Relaxed structures: amorphous SiO2/HfO2 with an oxide layer of 50% Sc and 50% Yb

Each slab has the added oxide between SiO2 below and HfO2 above. Learned potentials melted, quenched and relaxed it. DFT then relaxed only its middle, for up to 12 steps.

A slab (Hf24O108Sc4Si24Yb4), relaxed in r2SCAN:
164
Lattice="10.5 0 0 0 10.5 0 0 0 29" pbc="T T F"
O 6.786 10.088 5.29
O 1.712 0.873 5.418
O 9.535 0.22 5.495
O 4.285 0.281 5.483
O 4.627 8.132 5.549
O 7.779 2.079 5.849
O 3.583 2.873 5.842
O 4.343 5.45 5.797
O 2.183 6.984 5.865
Si 5.308 9.598 5.901
Si 8.001 0.454 6.028
Si 3.167 1.306 6.051
Si 0.483 0.132 6.23
O 9.868 6.897 6.174
Si 3.774 6.914 6.261
O 8.024 4.979 6.441
O 0.832 9.074 6.503
Si 4.42 4.039 6.625
Si 0.841 7.464 6.653
Si 7.532 3.424 6.773
O 5.934 3.531 6.831
Si 8.569 6.41 7.064
O 7.524 7.674 7.306
O 5.565 9.463 7.498
O 7.997 10.326 7.557
O 0.487 0.898 7.677
O 3.092 1.121 7.656
O 3.866 6.94 7.905
O 8.294 2.97 8.125
O 3.903 4.361 8.139
Si 7.041 9.083 8.059
O 1.005 6.893 8.177
Si 1.804 0.98 8.621
O 9.058 6.115 8.574
Si 3.947 5.738 9.012
Si 0.022 6.147 9.288
O 5.947 2.854 9.493
O 5.547 5.59 9.526
O 1.578 2.266 9.572
Si 7.592 2.677 9.569
O 0.654 4.685 9.574
O 6.96 8.74 9.613
O 2.13 10.214 9.562
O 8.224 1.523 10.429
Si 5.942 4.262 10.369
O 3.138 5.932 10.371
O 4.523 9.355 10.424
Si 1.074 3.437 10.558
O 7.561 4.018 10.733
O 10.273 6.849 10.74
Si 5.993 8.964 10.88
Si 3.052 9.929 10.856
O 10.402 3.053 11.565
O 2.312 3.839 11.556
O 4.917 4.296 11.636
O 3.319 0.811 11.705
Si 3.417 4.972 11.684
O 2.287 8.804 11.683
O 6.737 10.125 11.743
O 6.023 7.641 11.858
O 9.197 8.95 11.874
Yb 8.642 2.438 12.25
Si 9.727 7.41 12.151
Si 8.041 9.787 12.619
O 8.368 6.622 12.753
O 3.308 5.917 12.999
Si 3.793 0.962 13.249
Si 6.902 7.262 13.173
O 0.35 7.355 13.298
Sc 2.283 7.768 13.272
O 5.331 1.627 13.35
O 8.493 0.523 13.539
O 7.456 8.745 13.793
O 3.77 9.971 13.871
O 7.543 3.187 13.992
O 2.859 1.931 14.183
O 6.139 6.453 14.306
Si 6.082 2.583 14.421
O 4.992 3.722 14.892
Sc 4.153 5.863 14.87
O 3.199 7.579 15.111
O 9.835 4.618 15.489
Hf 7.958 10.045 15.615
O 6.661 1.715 15.732
O 2.523 4.683 15.674
Hf 3.421 2.819 15.842
O 6.085 9.024 15.936
Yb 4.028 9.493 15.867
Sc 8.502 6.271 15.954
Hf 8.46 3.071 16.055
O 9.15 8.581 16.113
O 9.268 1.119 16.184
O 7.25 4.711 16.286
O 4.229 1.037 16.501
Hf 0.826 4.776 16.907
O 2.018 2.92 17.43
O 9.879 6.26 17.455
O 1.685 10.045 17.492
O 4.747 3.278 17.556
O 9.938 3.305 17.608
O 1.867 6.456 17.567
Yb 0.524 8.167 17.583
O 7.255 10.296 17.608
Yb 0.454 1.352 17.673
O 4.741 6.528 17.71
O 7.371 6.666 17.72
Sc 6.064 8.257 17.82
Hf 5.823 1.417 17.854
O 7.35 2.869 17.881
Hf 5.992 4.916 17.993
O 4.374 9.276 18.162
Hf 3.087 6.351 19.133
O 9.593 8.44 19.135
O 9.521 1.202 19.217
O 4.268 1.316 19.207
Hf 3.225 3.091 19.214
Hf 2.922 10.155 19.167
Hf 8.708 3.161 19.33
Hf 8.664 6.544 19.259
Hf 8.304 10.095 19.319
O 4.389 4.769 19.465
O 1.759 1.361 19.622
O 1.887 4.742 19.576
O 7.116 4.843 19.634
O 2.048 8.261 19.578
O 6.91 1.165 19.719
O 9.615 4.871 19.674
O 7.016 8.385 19.684
O 2.939 3.056 21.308
O 8.19 3.052 21.304
O 2.94 6.554 21.306
O 8.189 6.551 21.304
O 2.939 10.053 21.307
O 8.188 10.05 21.305
O 0.411 3.052 21.503
O 5.662 3.051 21.501
O 0.411 6.553 21.501
O 5.66 6.551 21.5
O 0.411 10.054 21.502
O 5.66 10.052 21.5
Hf 1.523 1.303 21.791
Hf 6.773 1.302 21.787
Hf 1.524 4.805 21.791
Hf 6.774 4.801 21.787
Hf 1.525 8.304 21.789
Hf 6.773 8.302 21.787
Hf 4.188 3.052 22.892
Hf 9.436 3.051 22.89
Hf 4.187 6.551 22.89
Hf 9.436 6.551 22.89
Hf 4.188 10.051 22.891
Hf 9.438 10.05 22.891
O 0.082 1.301 23.314
O 2.89 1.305 23.265
O 5.332 1.301 23.313
O 8.139 1.304 23.262
O 0.081 4.802 23.312
O 2.89 4.808 23.266
O 5.332 4.801 23.312
O 8.14 4.803 23.263
O 0.082 8.302 23.314
O 2.89 8.304 23.265
O 5.333 8.301 23.31
O 8.139 8.302 23.262

A slab (Hf24O108Sc4Si24Yb4), relaxed in r2SCAN:
164
Lattice="10.5 0 0 0 10.5 0 0 0 29" pbc="T T F"
O 10.209 9.089 5.377
O 5.078 9.391 5.442
O 7.659 10.104 5.367
O 9.969 1.146 5.464
O 5.818 1.536 5.482
O 4.571 6.675 5.558
O 2.568 8.235 5.577
O 1.618 2.688 5.727
Si 6.171 0 5.943
O 4.926 4.071 5.928
Si 9.177 10.267 5.897
O 2.42 5.132 5.968
Si 4.148 8.184 6.031
O 7.561 3.459 6.116
Si 1.2 8.951 6.091
O 1.77 10.483 6.103
Si 0.911 1.338 6.233
Si 6.017 2.934 6.321
Si 4.015 5.354 6.346
Si 1.333 4.062 6.562
O 10.188 4.301 6.569
Si 8.727 3.839 7.206
O 0.701 8.116 7.395
O 9.097 10.41 7.537
O 6.209 0.022 7.573
O 4.386 8.223 7.654
O 0.667 1.459 7.833
O 5.759 2.565 7.892
O 4.184 5.686 7.955
O 1.819 3.884 8.083
O 8.077 5.046 8.067
O 8.884 2.545 8.179
Si 9.695 1.157 8.423
Si 5.887 1.155 8.683
Si 4.749 7.035 8.714
O 6.361 6.863 8.924
Si 0.97 7.788 8.93
O 1.339 6.23 9.056
O 4.501 0.788 9.409
Si 1.304 4.621 9.437
Si 7.366 5.677 9.416
O 9.993 8.085 9.587
O 7.048 1.12 9.795
O 1.915 8.772 9.863
O 9.853 0.867 9.964
O 10.455 3.996 9.991
O 4.06 7.184 10.138
O 8.663 6.017 10.35
O 2.452 4.59 10.605
O 6.631 4.702 10.59
Si 9.653 7.193 10.876
Si 4.235 1.048 10.973
O 4.261 2.638 11.246
O 2.778 0.461 11.26
Si 1.943 9.578 11.305
Si 7.064 0.936 11.41
Sc 9.058 3.564 11.37
Si 9.813 0.508 11.534
O 0.552 6.713 11.558
Sc 2.769 6.754 11.57
Si 3.303 3.824 11.774
O 0.443 9.904 11.829
O 8.301 10.459 11.785
O 5.527 0.488 11.853
O 4.334 5.092 12.032
O 7.379 2.346 12.104
Si 5.986 5.2 12.097
O 8.859 7.864 12.1
O 6.397 6.763 12.165
O 10.114 1.898 12.296
O 2.624 8.674 12.439
O 2.378 3.315 12.936
O 9.829 4.423 12.862
Si 7.546 7.533 13.041
O 6.416 4.444 13.456
Yb 10.427 6.344 13.646
O 2.344 6.458 13.555
Sc 0.555 3.127 13.728
O 6.963 8.855 13.665
O 8.224 6.489 14.085
Yb 6.255 2.209 14.155
Yb 2.334 8.787 14.776
O 0.205 7.966 14.944
Si 2.602 5.708 14.992
O 3.857 4.759 15.096
O 1.109 4.925 15.061
O 7.402 0.646 15.172
O 4.447 9.418 15.282
O 10.063 2.821 15.393
O 4.643 1.853 15.484
O 7.429 3.221 15.529
Hf 7.101 5.298 15.597
Hf 6.464 9.025 15.602
O 6.338 7.109 15.931
O 2.136 0.149 16.028
O 2.674 7.032 15.991
Hf 8.532 1.804 16.303
O 8.912 5.555 16.405
Sc 4.207 3.532 16.653
Hf 9.635 7.496 16.654
O 8.228 8.918 16.748
Hf 4.151 0.246 16.799
Hf 0.469 3.949 16.957
O 5.882 4.675 17.13
O 2.267 3.489 17.159
O 0.616 8.618 17.439
O 5.942 9.895 17.438
O 10.454 1.709 17.459
O 0.708 6.001 17.567
Hf 1.118 10.438 17.83
O 4.568 1.898 18.067
Hf 2.388 7.441 18.071
O 2.992 9.462 18.093
O 7.921 2.168 18.171
O 3.761 6.23 18.551
O 9.015 7.347 18.669
Hf 7.557 9.229 18.775
O 9.254 10.399 18.89
O 10.234 3.932 18.964
Yb 5.706 5.85 19.027
Hf 6.13 2.157 19.193
Hf 10.23 6.01 19.344
Hf 9.789 1.76 19.39
O 1.135 0.807 19.624
O 6.649 7.654 19.629
O 1.289 7.22 19.735
O 6.755 0.377 19.771
O 6.535 3.988 19.779
O 0.042 2.215 21.345
O 5.293 2.218 21.349
O 0.048 5.718 21.348
O 5.296 5.716 21.349
O 0.045 9.22 21.348
O 5.296 9.219 21.35
O 2.571 2.217 21.547
O 7.822 2.216 21.545
O 2.575 5.716 21.546
O 7.824 5.717 21.543
O 2.574 9.217 21.546
O 7.823 9.217 21.552
Hf 1.46 0.466 21.831
Hf 6.711 0.467 21.835
Hf 1.461 3.967 21.832
Hf 6.71 3.967 21.832
Hf 1.462 7.467 21.832
Hf 6.712 7.466 21.834
Hf 4.046 2.216 22.937
Hf 9.297 2.215 22.933
Hf 4.048 5.715 22.936
Hf 9.297 5.715 22.933
Hf 4.048 9.217 22.935
Hf 9.3 9.216 22.936
O 0.096 0.468 23.305
O 5.344 0.468 23.307
O 0.093 3.966 23.303
O 5.343 3.966 23.306
O 0.095 7.468 23.304
O 5.345 7.465 23.306
O 2.902 0.467 23.358
O 8.154 0.469 23.36
O 2.901 3.967 23.361
O 8.152 3.967 23.356
O 2.904 7.467 23.358
O 8.153 7.464 23.36

A slab (Hf24O108Sc4Si24Yb4), relaxed in r2SCAN:
164
Lattice="10.5 0 0 0 10.5 0 0 0 29" pbc="T T F"
O 7.376 3.233 5.001
O 6.539 0.26 5.409
Si 7.037 1.801 5.786
O 9.09 5.178 5.901
Si 7.638 4.477 6.042
O 6.461 5.6 5.955
O 8.537 1.467 6.314
O 4.227 7.091 6.415
O 10.352 9.984 6.37
O 5.668 2.308 6.526
O 6.605 8.215 6.473
O 0.634 2.072 6.594
O 10.481 7.232 6.629
Si 6.073 9.755 6.625
Si 5.798 6.813 6.784
O 4.453 9.65 6.762
Si 9.944 0.983 6.9
O 2.06 8.692 6.896
O 3.15 3.108 6.991
O 0.946 4.693 7.003
Si 10.15 5.696 7.026
Si 0.469 8.68 7.146
Si 3.575 8.362 7.232
Si 1.544 3.213 7.332
O 7.687 3.846 7.54
Si 4.573 2.698 7.652
O 6.627 10.364 8.041
O 5.784 6.479 8.391
O 9.738 0.863 8.501
O 9.519 5.755 8.52
O 4.537 1.378 8.608
O 5.279 3.87 8.566
O 0.088 8.867 8.728
O 3.736 7.984 8.821
O 1.504 2.949 8.919
Si 6.876 3.673 8.924
Si 5.978 0.838 9.173
O 6.962 2.127 9.436
Si 4.593 6.734 9.512
Si 0.017 10.345 9.508
O 1.546 0.448 9.806
O 7.505 4.752 9.951
O 3.654 5.464 9.969
Si 8.951 5.523 10.008
Si 1.845 2.02 10.172
O 5.779 10.479 10.5
O 3.23 2.734 10.67
O 8.915 7.007 10.677
O 9.842 4.548 10.943
O 5.345 7.183 10.873
O 9.666 10.411 10.87
Si 3.35 4.329 11.151
O 0.738 2.332 11.322
O 1.838 4.678 11.743
Si 0.458 3.838 11.846
Si 5.925 0.017 12.116
Si 8.983 0.01 12.343
O 4.409 4.38 12.329
Si 8.95 7.393 12.26
O 7.458 0.579 12.39
Si 5.832 7.412 12.378
O 7.412 6.886 12.689
O 8.959 8.94 12.742
O 5.903 8.987 12.661
O 4.676 0.751 12.775
O 10.124 6.66 13.024
O 9.869 0.91 13.378
O 10.487 3.563 13.414
O 5.127 6.665 13.614
Sc 3.254 0.605 14.14
Sc 4.343 4.805 14.24
Si 0.025 2.094 14.291
O 1.592 1.854 14.671
Yb 0.25 5.658 14.695
O 4.156 2.75 14.947
Yb 7.032 6.507 14.862
O 2.77 9.358 14.95
O 2.347 4.826 14.962
O 8.752 5.261 15.132
O 6.076 4.745 15.432
O 4.681 0.332 15.592
O 9.714 2.41 15.672
Si 4.921 1.858 16.073
O 6.118 7.93 16.083
Sc 2.397 3.349 16.227
Yb 7.921 3.689 16.212
O 0.036 7.018 16.31
Sc 1.385 8.675 16.34
Hf 4.41 8.866 16.427
O 6.446 2.01 16.536
O 3.114 7.292 16.477
O 0.135 10.234 16.603
O 3.944 2.269 17.331
O 1.374 2.302 17.74
Hf 10.14 1.173 17.757
O 2.688 9.674 17.756
O 1.776 4.869 17.914
O 8.436 2.484 18.032
O 8.385 5.093 17.972
O 4.763 5.166 18.191
O 8.339 7.719 18.163
O 4.796 7.83 18.215
O 5.149 10.466 18.158
Hf 9.984 6.664 18.255
Hf 3.141 6.522 18.375
Yb 6.526 6.546 18.373
O 1.319 7.532 18.368
O 8.517 0.022 18.487
Hf 6.831 1.153 18.475
Hf 2.814 1.041 18.558
O 0.831 0.353 19.268
O 6.433 2.747 19.58
Hf 1.394 3.87 19.636
Hf 8.464 3.889 19.624
Hf 1.521 9.003 19.743
Hf 8.236 8.99 19.747
O 3.132 2.723 19.788
O 10.181 2.825 19.802
Hf 4.808 3.988 19.772
Hf 4.881 9.151 19.757
O 10.1 8.279 19.946
O 10.16 5.368 19.969
O 3.205 7.92 20.033
O 6.546 7.97 20.012
O 3.247 0.003 20.235
O 6.66 0.03 20.22
O 6.664 5.218 20.154
O 3.093 5.264 20.196
O 1.415 4.178 21.819
O 4.909 4.179 21.818
O 8.412 4.183 21.813
O 1.41 9.429 21.816
O 4.918 9.43 21.814
O 8.409 9.431 21.817
O 1.411 1.454 22.016
O 4.915 1.454 22.01
O 8.413 1.459 22.001
O 1.415 6.704 22.012
O 4.912 6.706 22.008
O 8.412 6.707 22.009
Hf 3.162 0.342 22.299
Hf 6.664 0.339 22.299
Hf 10.16 0.341 22.3
Hf 3.163 5.589 22.304
Hf 6.661 5.591 22.299
Hf 10.162 5.592 22.299
Hf 1.412 2.927 23.404
Hf 4.914 2.924 23.401
Hf 8.412 2.925 23.395
Hf 1.412 8.175 23.399
Hf 4.914 8.175 23.399
Hf 8.411 8.176 23.4
O 3.164 1.776 23.827
O 6.667 1.774 23.824
O 10.157 1.777 23.826
O 3.162 4.217 23.778
O 6.661 4.216 23.769
O 10.161 4.219 23.771
O 3.164 7.027 23.827
O 6.661 7.025 23.826
O 10.162 7.027 23.825
O 3.162 9.468 23.768
O 6.662 9.467 23.775
O 10.157 9.469 23.772

A slab (Hf24O108Sc4Si24Yb4), relaxed in r2SCAN:
164
Lattice="10.5 0 0 0 10.5 0 0 0 29" pbc="T T F"
O 6.931 1.698 5.3
O 6.355 4.455 5.53
O 7.755 9.486 5.524
O 8.863 3.273 5.649
O 6.727 7.056 5.799
Si 7.271 3.165 5.944
O 9.401 7.14 5.887
Si 6.895 0.259 6.102
O 0.881 2.665 6.137
O 5.298 10.439 6.104
O 4.234 6.1 6.214
Si 8.002 7.991 6.186
Si 5.842 5.8 6.345
O 1.516 6.285 6.353
O 3.029 1.208 6.722
O 3.01 3.944 6.744
Si 10.006 3.238 6.786
Si 2.876 5.554 6.938
Si 10.464 6.344 6.893
Si 2.219 2.569 7.056
O 10.113 4.796 7.232
Si 4.367 0.51 7.307
O 7.133 3.147 7.557
O 7.339 0.576 7.66
O 8.03 8.326 7.771
O 6.109 5.636 7.932
O 9.803 2.257 8.105
O 5.075 1.674 8.21
O 10.271 7.116 8.317
O 4.183 9.731 8.27
Si 6.678 1.872 8.427
O 2.779 5.827 8.538
O 1.797 2.549 8.636
Si 8.895 7.682 8.976
Si 0.292 2.27 9.398
Si 6.22 6.163 9.439
O 4.984 7.237 9.456
O 7.759 6.678 9.66
Si 3.392 6.871 9.651
O 7.194 2.234 9.937
O 2.789 8.371 9.893
Si 3.882 9.629 9.893
O 9.713 8.443 10.086
O 3.475 0.661 10.262
O 0.71 1.012 10.321
O 9.713 3 10.488
O 5.678 4.995 10.451
O 3.622 3.287 10.856
O 3.239 5.94 10.961
Si 8.185 2.828 11.113
O 4.921 9.346 11.117
Si 4.277 4.709 11.262
Si 3.739 1.765 11.45
O 8.928 10.146 11.51
Si 9.965 8.923 11.552
Si 1.064 0.75 11.886
O 0.974 9.577 11.935
O 7.842 4.166 11.981
O 6.93 7.983 12.115
O 5.061 1.738 12.311
O 2.433 1.403 12.399
O 7.932 1.746 12.375
Si 5.573 8.752 12.488
O 9.88 7.818 12.723
Si 8.955 0.579 12.811
O 10.422 1.316 12.89
O 4.467 4.864 12.861
O 4.497 7.653 13.132
Si 7.71 4.556 13.588
Sc 7.983 7.449 13.636
O 5.923 9.854 13.647
Si 4.066 6.191 13.731
Yb 1.241 8.066 13.835
O 6.704 5.809 13.888
O 2.441 6.284 13.905
Sc 6.071 1.56 13.98
O 9.099 5.42 13.986
O 8.812 10.135 14.072
O 7.235 3.296 14.508
O 1.244 9.787 14.932
O 4.372 5.861 15.31
O 4.794 1.016 15.368
O 7.201 7.931 15.436
O 0.714 7.128 15.668
Yb 9.91 0.375 15.785
Hf 6.227 9.727 15.814
Yb 2.854 0.242 15.93
O 7.487 0.859 15.872
Hf 9.767 5.722 15.914
O 1.096 1.667 15.953
Sc 2.351 5.68 15.99
Sc 6.306 5.932 16.035
O 4.346 8.944 16.104
O 0.616 4.388 16.189
O 8.066 4.963 16.497
Yb 7.535 2.862 17.017
O 5.742 4.267 17.394
O 2.779 4.188 17.504
O 9.582 1.946 17.626
Hf 1.037 2.821 17.56
O 9.851 9.665 17.557
O 2.523 6.844 17.684
O 2.372 9.417 17.707
O 2.805 1.586 17.781
O 9.777 6.674 17.756
O 5.781 6.814 17.759
O 5.931 1.765 17.925
O 6.17 9.46 17.863
Hf 4.337 8.223 18.019
Hf 0.728 8.163 18.116
Hf 4.349 2.98 18.182
O 0.657 4.387 19.025
O 7.833 4.213 19.065
Hf 9.715 0.463 19.158
Hf 6.127 5.47 19.226
Hf 2.51 0.196 19.328
Hf 5.943 0.345 19.278
Hf 2.526 5.494 19.276
Hf 9.373 5.456 19.325
O 4.231 9.603 19.48
O 0.86 1.629 19.569
O 4.311 4.341 19.608
O 0.746 9.566 19.622
O 7.84 0.992 19.685
O 4.169 6.862 19.727
O 4.262 1.596 19.801
O 7.758 6.684 19.8
O 0.893 6.878 19.751
O 2.538 0.372 21.386
O 6.04 0.373 21.386
O 9.536 0.367 21.383
O 2.532 5.621 21.384
O 6.039 5.624 21.381
O 9.541 5.616 21.382
O 2.539 2.898 21.575
O 6.038 2.899 21.572
O 9.538 2.893 21.578
O 2.538 8.148 21.575
O 6.038 8.149 21.573
O 9.54 8.144 21.575
Hf 0.788 1.779 21.867
Hf 4.288 1.782 21.867
Hf 7.787 1.78 21.868
Hf 0.787 7.027 21.868
Hf 4.286 7.033 21.864
Hf 7.787 7.031 21.863
Hf 2.538 4.365 22.966
Hf 6.038 4.366 22.963
Hf 9.538 4.364 22.966
Hf 2.538 9.615 22.968
Hf 6.039 9.616 22.966
Hf 9.538 9.613 22.966
O 0.786 0.404 23.338
O 4.288 0.407 23.338
O 7.788 0.406 23.342
O 0.785 5.655 23.343
O 4.286 5.657 23.334
O 7.787 5.658 23.334
O 0.789 3.214 23.393
O 4.288 3.216 23.392
O 7.785 3.217 23.393
O 0.788 8.464 23.394
O 4.289 8.465 23.394
O 7.787 8.465 23.39

A slab (Hf24O108Sc4Si24Yb4), relaxed in r2SCAN:
164
Lattice="10.5 0 0 0 10.5 0 0 0 29" pbc="T T F"
O 0.493 5.216 5.27
O 2.573 7.153 5.458
O 10.473 7.84 5.713
O 10.097 2.412 5.874
Si 1.056 6.641 5.896
O 5.292 7.533 5.978
O 3.752 9.564 6.01
O 7.954 8.522 6.123
Si 0.107 3.94 6.262
O 7.368 5.939 6.338
Si 3.743 7.962 6.31
O 5.491 1.182 6.476
Si 6.806 7.455 6.593
O 10.063 10.273 6.6
O 2.925 1.389 6.749
Si 9.496 8.738 6.665
Si 4.159 0.345 6.902
O 8.011 1.134 7.01
Si 9.605 1.288 6.982
O 1.523 3.655 6.966
O 6.892 3.44 7.13
O 9.396 4.462 7.2
Si 6.64 1.864 7.407
Si 7.82 4.749 7.363
O 1.114 6.364 7.488
Si 2.595 2.684 7.64
O 3.295 7.754 7.875
O 3.906 3.559 7.959
O 6.683 7.696 8.205
O 9.544 8.254 8.226
O 5.128 5.672 8.427
O 4.412 10.347 8.438
O 10.08 1.79 8.476
Si 2.109 6.927 8.62
O 7.615 5.301 8.882
O 6.284 1.548 8.973
O 2.072 2.208 9.076
Si 4.027 4.717 9.08
Si 6.416 6.373 9.09
O 2.711 5.611 9.348
O 1.22 7.793 9.636
Si 5.229 0.514 9.678
Si 0.67 1.72 9.661
Si 10.09 7.918 9.698
O 9.409 6.575 10.203
O 1.059 0.273 10.261
O 4.513 4.152 10.528
O 6.046 9.947 10.601
O 4.143 1.185 10.721
O 6.679 6.689 10.664
O 9.751 9.075 10.796
O 0.051 2.572 10.884
Si 8.204 6.272 11.254
O 8.242 4.658 11.462
Si 0.414 9.947 11.488
Si 4.656 4.178 12.154
O 1.499 8.98 12.188
Si 5.771 9.72 12.194
Si 4.015 1.311 12.345
O 4.37 8.873 12.319
Si 10.094 2.165 12.38
O 10.315 0.532 12.573
O 8.43 2.293 12.575
O 6.131 3.64 12.604
O 8.495 7.032 12.595
O 3.684 2.87 12.735
Si 7.732 3.833 12.736
O 5.479 0.762 12.841
O 4.219 5.519 12.855
Si 2.898 9.137 13.008
O 2.939 0.331 13.102
O 6.951 9.338 13.163
O 0.391 3.028 13.451
O 8.293 4.412 14.111
Sc 7.555 0.858 14.199
O 2.794 8.016 14.17
Yb 8.082 7.87 14.385
Sc 2.332 3.357 14.653
Yb 4.465 6.394 14.779
O 1.246 5.128 14.872
O 8.656 9.911 15.006
Hf 9.984 4.097 15.188
O 8.963 2.103 15.316
O 4.168 4.336 15.31
O 6.538 6.732 15.294
O 6.437 1.944 15.41
O 9.665 6.608 15.454
Hf 1.146 7.204 15.527
Yb 10.346 0.509 15.813
O 3.308 1.974 15.921
O 0.907 2.643 15.931
O 1.255 9.262 15.951
Hf 4.996 2.89 16.31
O 2.872 6.566 16.341
O 9.188 4.218 17.044
Sc 7.966 2.373 17.123
Yb 7.843 6.125 17.086
O 6.457 4.055 17.447
O 8.887 0.489 17.509
O 0.863 7.458 17.644
O 8.777 8.04 17.584
O 0.869 0.667 17.734
O 6.319 0.745 17.736
Sc 2.149 2.289 17.689
O 6.271 7.866 17.732
Hf 2.002 9.416 17.899
O 1.443 4.294 17.952
Hf 7.511 9.52 18.124
Hf 2.338 6.078 18.226
O 4.196 2.822 18.306
O 3.34 0.327 18.362
O 3.289 8.042 18.659
O 4.102 5.643 18.943
O 9.018 2.552 19.034
O 9.072 5.882 19.042
Hf 10.223 4.198 19.096
Hf 5.041 0.876 19.205
Hf 5.496 4.209 19.235
Hf 9.964 7.678 19.215
Hf 10.036 0.801 19.272
Hf 5.118 7.529 19.252
O 0.903 9.383 19.605
O 8.811 9.522 19.638
O 0.981 2.388 19.703
O 5.986 9.502 19.683
O 6.229 2.434 19.823
O 6.4 5.963 19.755
O 1 6.058 19.782
O 5.037 0.708 21.363
O 10.288 0.706 21.359
O 5.037 4.212 21.365
O 10.289 4.207 21.355
O 5.037 7.708 21.366
O 10.286 7.706 21.356
O 7.567 0.705 21.549
O 2.317 0.705 21.563
O 2.318 4.204 21.559
O 7.567 4.205 21.55
O 2.317 7.707 21.561
O 7.564 7.703 21.557
Hf 1.204 2.454 21.844
Hf 6.452 2.454 21.84
Hf 1.205 5.955 21.841
Hf 6.45 5.952 21.848
Hf 1.204 9.454 21.844
Hf 6.452 9.455 21.843
Hf 9.038 0.703 22.941
Hf 9.04 4.202 22.94
Hf 9.041 7.701 22.942
Hf 3.791 0.705 22.951
Hf 3.79 4.205 22.952
Hf 3.79 7.705 22.953
O 5.087 2.458 23.317
O 10.335 2.457 23.315
O 5.087 5.956 23.327
O 10.336 5.952 23.312
O 5.089 9.457 23.321
O 10.336 9.451 23.315
O 2.645 2.455 23.376
O 7.894 2.452 23.364
O 2.644 5.955 23.372
O 7.895 5.951 23.37
O 2.646 9.456 23.375
O 7.896 9.456 23.365

A slab (Hf24O108Sc4Si24Yb4), relaxed in r2SCAN:
164
Lattice="10.5 0 0 0 10.5 0 0 0 29" pbc="T T F"
O 1.396 0.926 5.297
O 4.021 1.155 5.339
O 2.792 8.955 5.344
O 6.609 2.054 5.493
O 0.823 3.657 5.603
O 9.337 1.757 5.745
Si 2.76 0.124 5.758
O 4.261 6.503 5.794
O 4.731 3.863 5.867
Si 0.438 2.083 5.987
Si 5.057 2.26 6.025
O 1.676 6.366 6.192
Si 2.963 7.455 6.175
O 9.622 5.495 6.404
Si 7.914 2.068 6.498
Si 0.707 5.04 6.541
Si 5.08 5.308 6.593
O 6.716 5.609 6.605
O 8.079 3.522 7.202
Si 8.201 5.135 7.174
O 2.84 0.066 7.377
O 0.707 1.94 7.569
O 5.08 1.998 7.638
O 7.493 1.018 7.688
O 3.342 8.028 7.652
O 5.368 9.921 7.951
O 1.086 4.467 8.053
O 4.499 5.243 8.122
Si 3.788 9.513 8.145
Si 6.01 0.874 8.367
O 8.447 5.785 8.631
Si 0.792 3.009 8.772
O 9.954 2.839 9.729
Si 4.266 5.167 9.706
O 9.032 8.155 9.685
O 3.477 9.493 9.72
O 2.017 2.706 9.795
O 6.067 1.414 9.885
Si 9.065 6.531 9.906
O 2.796 5.743 10.096
O 9.505 0.301 10.2
O 4.468 3.638 10.249
O 0.067 5.975 10.172
O 5.437 6.083 10.4
Si 5.8 2.793 10.745
O 6.964 3.952 10.65
Si 9.052 9.365 10.772
Si 9.834 1.728 10.932
Si 1.44 5.603 10.976
O 8.069 6.247 11.166
Si 3.501 10.022 11.222
O 3.226 1.087 11.314
Si 6.668 5.432 11.261
Si 2.156 2.437 11.471
O 7.635 9.584 11.509
O 0.733 1.622 11.758
O 1.477 4.185 11.761
O 10.208 8.89 11.821
O 4.975 9.884 11.904
O 8.733 1.997 12.099
O 1.417 6.746 12.147
O 2.434 9.11 12.076
O 5.714 2.387 12.254
Si 1.064 8.293 12.41
Si 6.434 9.558 12.592
O 6.132 5.451 12.811
O 2.862 2.667 13.028
O 6.385 8.037 13.085
Sc 4.6 1.358 13.411
Si 8.922 2.321 13.697
O 6.516 0.082 13.825
O 10.042 3.423 13.926
Si 5.935 6.716 13.856
O 0.869 8.426 14.02
Yb 1.487 3.901 14.1
O 3.493 10.466 14.345
O 7.518 2.87 14.368
O 4.402 6.914 14.404
O 9.15 0.95 14.608
Yb 2.918 8.594 14.779
O 6.961 6.356 15.041
Sc 10.344 9.89 15.107
O 1.666 5.784 15.165
O 5.111 1.697 15.445
Sc 6.973 1.108 15.6
Hf 7.086 4.439 15.572
O 9.219 8.525 15.943
O 1.988 3.047 16.022
Sc 3.522 5.883 16.013
O 1.618 9.883 16.034
Yb 3.134 1.182 16.091
O 5.118 4.482 16.05
Yb 10.318 6.444 16.066
O 8.937 4.814 16.23
O 3.02 7.696 16.813
O 7.18 2.822 17.045
O 7.442 10.425 17.471
O 0.327 5.143 17.791
O 0.186 7.723 17.827
O 3.446 10.376 17.791
O 3.623 2.499 17.895
O 10.492 2.607 17.895
O 3.457 5.046 17.892
O 6.966 5.069 17.878
Hf 8.933 9.056 17.907
O 0.017 10.305 17.867
Hf 1.8 3.559 18.044
Hf 5.284 3.723 17.998
Hf 1.877 9.052 17.994
Hf 8.855 3.763 18.07
O 8.49 7.436 19.003
O 5.294 7.324 19.135
O 5.587 2.131 19.236
Hf 7.038 0.761 19.341
Hf 3.701 1.006 19.385
Hf 0 1.137 19.374
O 8.599 2.132 19.38
Hf 0.234 6.323 19.378
Hf 3.631 6.32 19.439
Hf 6.929 6.298 19.415
O 2.012 7.467 19.44
O 1.82 2.118 19.506
O 5.252 4.81 19.818
O 1.778 4.907 19.846
O 8.933 4.939 19.758
O 1.818 10.114 19.809
O 8.805 10.074 19.814
O 5.335 10.214 19.889
O 0.072 0.778 21.465
O 3.582 0.778 21.467
O 7.071 0.779 21.468
O 0.076 6.029 21.465
O 3.58 6.027 21.466
O 7.074 6.029 21.466
O 0.076 3.498 21.654
O 3.578 3.497 21.656
O 7.08 3.498 21.658
O 0.072 8.749 21.668
O 3.575 8.749 21.665
O 7.07 8.748 21.667
Hf 1.828 4.612 21.943
Hf 5.328 4.615 21.943
Hf 8.827 4.613 21.944
Hf 1.823 9.86 21.949
Hf 5.323 9.865 21.954
Hf 8.82 9.861 21.951
Hf 0.074 2.026 23.048
Hf 3.576 2.026 23.05
Hf 7.076 2.027 23.052
Hf 0.072 7.272 23.054
Hf 3.574 7.273 23.054
Hf 7.07 7.273 23.055
O 1.824 0.726 23.421
O 5.324 0.73 23.431
O 8.821 0.727 23.424
O 1.823 5.973 23.421
O 5.325 5.975 23.425
O 8.824 5.975 23.423
O 1.825 3.168 23.468
O 5.326 3.173 23.469
O 8.829 3.171 23.474
O 1.824 8.416 23.477
O 5.321 8.42 23.483
O 8.82 8.417 23.479
